Relaxed point defects in RaPd3 (R-3m)

Each is one defect in a periodic cell, named by the atoms that it adds and removes. Nearby atoms may have rearranged, and its site needn't be the most stable one. Unless it was free, the lattice is the bulk crystal's, which may come from another functional.

One interstitial H atom (HPd9Ra3, net moment 0.3 μB), relaxed in r2SCAN with the lattice free:
13
Lattice="2.8468 4.9308 0 2.8468 -4.9308 0 0 13.1488 -9.241" pbc="T T T"
Pd 2.846 11.386 -9.23
Pd 2.846 14.673 -9.154
Pd 1.428 10.566 -6.956
Pd 4.265 10.566 -6.956
Pd 2.846 13.024 -6.956
Ra 2.846 8.098 -5.469
Pd 2.846 11.386 -4.604
Ra 2.846 4.811 -3.838
H 2.846 8.098 -2.721
Pd 2.846 -0.066 -2.195
Pd 1.469 2.319 -2.195
Pd 4.223 2.319 -2.195
Ra 2.846 4.811 -0.002
